Relaxed structures from a DFT study of Cu on Zn's site next to F on O's site in ZnO (P63mc)

They can include metastable forms, forms that only their symmetry keeps from distorting, and reference structures, such as a clean host or a free molecule. Many lattices were held, and may come from another functional. Learned potentials proposed many of the starting structures, and made any amorphous part.

A supercell with the defect (1 Cu, 1 F, 35 O and 35 Zn atoms, charge +1, net moment 1 μB), relaxed in HSE06:
72
Lattice="1.6177 -8.4059 -5.2115 -1.6177 8.4059 -5.2115 9.7063 0 -5.2115" pbc="T T T"
O 8.088 -0.932 -13.662
Zn 9.705 -1.871 -13.039
Zn 8.08 0.927 -13.032
O 8.088 -4.668 -11.067
O 6.476 -1.854 -11.052
O 9.703 -1.875 -11.061
O 4.831 0.95 -11.066
O 8.071 0.93 -11.059
O 8.098 6.533 -11.054
O 6.487 3.736 -11.049
Zn 6.511 -3.704 -10.401
Zn 9.716 -3.729 -10.43
Zn 1.614 -0.927 -10.428
Zn 4.858 -0.929 -10.448
Zn 8.098 -0.932 -10.425
Zn 3.217 1.88 -10.415
Zn 6.465 1.871 -10.447
Zn 4.871 4.658 -10.432
Zn 8.11 4.668 -10.428
O 8.066 -6.539 -8.451
O 9.71 -3.745 -8.453
O 4.854 4.682 -8.452
O 8.097 4.669 -8.452
O 3.236 -3.738 -8.444
O 6.477 -3.737 -8.433
O 1.619 -0.933 -8.449
O 4.852 -0.938 -8.449
O 8.092 -0.935 -8.448
O -0.006 1.861 -8.444
O 3.218 1.877 -8.41
O 6.469 1.874 -8.449
O 1.627 4.671 -8.445
Zn 4.85 0.934 -7.993
Zn 6.432 -7.452 -7.845
Zn 1.617 -4.674 -7.819
Zn 4.855 -4.658 -7.819
Zn 8.096 -4.663 -7.808
Zn 3.227 -1.872 -7.829
Zn 6.48 -1.866 -7.827
Zn 9.703 -1.879 -7.817
Zn 1.596 0.916 -7.815
Zn 8.088 0.927 -7.826
Zn 0.004 3.733 -7.825
Zn 3.248 3.762 -7.818
Zn 6.476 3.752 -7.838
Zn 1.61 6.534 -7.81
Zn 4.862 6.548 -7.812
O 3.242 -7.467 -5.851
F 4.946 0.877 -5.883
O 1.616 -4.68 -5.839
O 4.86 -4.671 -5.844
O 3.237 -1.877 -5.848
O 6.482 -1.87 -5.847
O 1.588 0.88 -5.811
O 8.093 0.923 -5.845
O 0.025 3.725 -5.844
O 3.271 3.79 -5.815
O 1.62 6.554 -5.84
Zn 1.63 -6.544 -5.214
Zn 3.23 -3.758 -5.215
Zn 4.856 -1.093 -5.163
Zn 1.612 -0.982 -5.192
Zn 8.104 -0.945 -5.212
Zn -0.048 1.866 -5.207
Zn 6.603 1.945 -5.169
Cu 2.891 2.068 -5.19
Zn 1.603 4.711 -5.203
O 3.199 1.884 -3.323
O 1.617 -0.942 -3.226
O 4.848 -0.919 -3.234
O -0.008 1.866 -3.236
Zn 1.6 0.922 -2.613

A supercell with the defect (1 Cu, 1 F, 35 O and 35 Zn atoms, charge +1, net moment 1 μB), relaxed in PBEsol:
72
Lattice="1.6177 -8.4059 -5.2115 -1.6177 8.4059 -5.2115 9.7063 0 -5.2115" pbc="T T T"
O 8.087 -0.931 -13.662
Zn 9.703 -1.87 -13.034
Zn 8.084 0.928 -13.029
O 8.09 -4.667 -11.071
O 9.702 -1.877 -11.059
O 6.479 -1.847 -11.053
O 4.834 0.948 -11.087
O 8.078 0.933 -11.058
O 6.486 3.734 -11.051
O 8.096 6.533 -11.05
Zn 6.518 -3.697 -10.403
Zn 9.718 -3.731 -10.426
Zn 1.61 -0.926 -10.42
Zn 4.855 -0.926 -10.448
Zn 8.101 -0.929 -10.422
Zn 3.224 1.874 -10.42
Zn 6.463 1.868 -10.449
Zn 4.87 4.656 -10.433
Zn 8.105 4.669 -10.424
O 8.07 -6.541 -8.452
O 9.708 -3.746 -8.452
O 4.85 -0.942 -8.453
O 6.472 1.873 -8.455
O 4.857 4.683 -8.456
O 8.097 4.671 -8.45
O 3.233 -3.737 -8.441
O 6.473 -3.743 -8.44
O 1.616 -0.927 -8.441
O 8.09 -0.938 -8.448
O 0.002 1.86 -8.436
O 3.223 1.876 -8.422
O 1.627 4.669 -8.444
Zn 4.854 0.932 -7.981
Zn 6.429 -7.454 -7.865
Zn 1.616 -4.675 -7.813
Zn 4.85 -4.668 -7.824
Zn 8.094 -4.666 -7.809
Zn 3.225 -1.871 -7.827
Zn 6.476 -1.871 -7.829
Zn 9.7 -1.88 -7.812
Zn 1.609 0.922 -7.8
Zn 8.088 0.925 -7.823
Zn 0.003 3.734 -7.822
Zn 6.477 3.749 -7.839
Zn 3.252 3.758 -7.825
Zn 1.609 6.533 -7.803
Zn 4.861 6.548 -7.811
O 3.244 -7.469 -5.852
O 4.86 -4.675 -5.852
O 6.486 -1.875 -5.853
F 4.975 0.86 -5.89
O 1.618 -4.681 -5.836
O 3.233 -1.881 -5.848
O 1.583 0.871 -5.8
O 8.102 0.922 -5.845
O 0.018 3.73 -5.845
O 3.275 3.821 -5.831
O 1.615 6.556 -5.835
Zn 1.636 -6.545 -5.205
Zn 3.233 -3.76 -5.212
Zn 4.857 -1.099 -5.165
Zn 1.612 -0.988 -5.183
Zn 8.101 -0.945 -5.21
Zn -0.041 1.872 -5.199
Zn 6.611 1.945 -5.17
Cu 2.839 2.119 -5.207
Zn 1.599 4.708 -5.198
O 3.192 1.878 -3.331
O 1.614 -0.946 -3.221
O 4.845 -0.925 -3.236
O -0.01 1.866 -3.231
Zn 1.601 0.922 -2.612

A supercell with the defect (1 Cu, 1 F, 35 O and 35 Zn atoms, charge +1, net moment 1 μB), relaxed in RPBE:
72
Lattice="1.6177 -8.4059 -5.2115 -1.6177 8.4059 -5.2115 9.7063 0 -5.2115" pbc="T T T"
O 8.088 -0.93 -13.66
Zn 9.704 -1.872 -13.039
Zn 8.077 0.931 -13.029
O 8.087 -4.67 -11.078
O 9.697 -1.885 -11.062
O 8.073 0.939 -11.056
O 4.827 0.954 -11.078
O 8.095 6.529 -11.052
O 6.477 -1.84 -11.049
O 6.491 3.737 -11.044
Zn 6.533 -3.687 -10.392
Zn 9.716 -3.74 -10.431
Zn 1.612 -0.926 -10.43
Zn 4.856 -0.919 -10.44
Zn 8.105 -0.924 -10.425
Zn 3.218 1.879 -10.404
Zn 6.459 1.869 -10.439
Zn 4.871 4.666 -10.441
Zn 8.12 4.663 -10.429
O 9.71 -3.749 -8.455
O 1.616 -0.933 -8.451
O 4.858 4.692 -8.461
O 8.103 4.668 -8.454
O 8.062 -6.542 -8.449
O 3.239 -3.742 -8.441
O 6.479 -3.739 -8.428
O 4.848 -0.936 -8.442
O 8.092 -0.937 -8.45
O -0.004 1.858 -8.443
O 3.211 1.882 -8.405
O 6.467 1.873 -8.442
O 1.631 4.671 -8.448
Zn 4.843 0.938 -7.967
Zn 6.421 -7.447 -7.855
Zn 1.621 -4.678 -7.815
Zn 4.857 -4.676 -7.828
Zn 8.099 -4.668 -7.802
Zn 3.223 -1.875 -7.833
Zn 6.477 -1.865 -7.828
Zn 9.699 -1.884 -7.814
Zn 1.596 0.913 -7.803
Zn 8.088 0.926 -7.825
Zn 0.009 3.732 -7.83
Zn 3.257 3.768 -7.819
Zn 6.477 3.756 -7.846
Zn 1.613 6.532 -7.8
Zn 4.858 6.554 -7.808
O 3.247 -7.467 -5.857
O 4.866 -4.676 -5.853
O 3.233 -1.883 -5.854
O 6.479 -1.859 -5.851
F 4.914 0.891 -5.865
O 0.033 3.724 -5.851
O 1.62 -4.686 -5.837
O 1.581 0.846 -5.808
O 8.088 0.919 -5.846
O 3.298 3.821 -5.826
O 1.621 6.553 -5.832
Zn 1.629 -6.553 -5.212
Zn 3.238 -3.763 -5.218
Zn 4.847 -1.085 -5.161
Zn 1.61 -1.009 -5.177
Zn 8.103 -0.947 -5.207
Zn -0.033 1.865 -5.204
Zn 6.592 1.942 -5.171
Cu 2.86 2.095 -5.243
Zn 1.615 4.701 -5.2
O 3.2 1.879 -3.351
O 1.616 -0.947 -3.215
O 4.845 -0.916 -3.23
O -0.007 1.863 -3.233
Zn 1.611 0.927 -2.62

A supercell with the defect (1 Cu, 1 F, 35 O and 35 Zn atoms, charge +1, net moment 1 μB), relaxed in r2SCAN:
72
Lattice="1.6177 -8.4059 -5.2115 -1.6177 8.4059 -5.2115 9.7063 0 -5.2115" pbc="T T T"
O 8.087 -0.933 -13.664
Zn 9.703 -1.871 -13.038
Zn 8.082 0.926 -13.03
O 8.089 -4.669 -11.071
O 6.475 -1.85 -11.052
O 9.699 -1.879 -11.062
O 8.073 0.931 -11.059
O 4.832 0.95 -11.077
O 8.097 6.533 -11.053
O 6.488 3.736 -11.048
Zn 6.517 -3.7 -10.401
Zn 9.717 -3.732 -10.429
Zn 1.612 -0.925 -10.426
Zn 4.856 -0.924 -10.445
Zn 8.099 -0.931 -10.424
Zn 3.221 1.878 -10.415
Zn 6.463 1.869 -10.446
Zn 4.87 4.659 -10.433
Zn 8.11 4.668 -10.427
O 8.069 -6.54 -8.451
O 9.71 -3.746 -8.453
O 6.471 1.873 -8.45
O 4.855 4.683 -8.454
O 8.098 4.669 -8.453
O 3.236 -3.738 -8.443
O 6.478 -3.739 -8.436
O 1.617 -0.933 -8.448
O 4.85 -0.938 -8.449
O 8.091 -0.936 -8.449
O -0.002 1.86 -8.44
O 3.22 1.878 -8.414
O 1.628 4.67 -8.444
Zn 4.851 0.935 -7.98
Zn 6.431 -7.452 -7.855
Zn 1.618 -4.675 -7.816
Zn 4.856 -4.661 -7.821
Zn 8.097 -4.664 -7.806
Zn 3.226 -1.873 -7.828
Zn 6.479 -1.867 -7.827
Zn 9.701 -1.879 -7.815
Zn 1.602 0.916 -7.809
Zn 8.089 0.926 -7.824
Zn 0.005 3.733 -7.823
Zn 3.251 3.761 -7.818
Zn 6.478 3.752 -7.841
Zn 1.61 6.534 -7.807
Zn 4.86 6.548 -7.811
O 3.245 -7.466 -5.853
F 4.96 0.868 -5.886
O 1.617 -4.681 -5.838
O 4.861 -4.672 -5.848
O 3.233 -1.88 -5.849
O 6.481 -1.87 -5.85
O 1.583 0.87 -5.81
O 8.097 0.923 -5.845
O 0.024 3.727 -5.845
O 3.276 3.806 -5.821
O 1.618 6.556 -5.838
Zn 1.633 -6.545 -5.209
Zn 3.232 -3.76 -5.213
Zn 4.853 -1.091 -5.165
Zn 1.609 -0.99 -5.188
Zn 8.102 -0.946 -5.212
Zn -0.045 1.867 -5.203
Zn 6.603 1.944 -5.169
Cu 2.859 2.092 -5.199
Zn 1.602 4.711 -5.2
O 3.197 1.883 -3.328
O 1.616 -0.943 -3.224
O 4.846 -0.92 -3.236
O -0.007 1.866 -3.235
Zn 1.602 0.923 -2.613
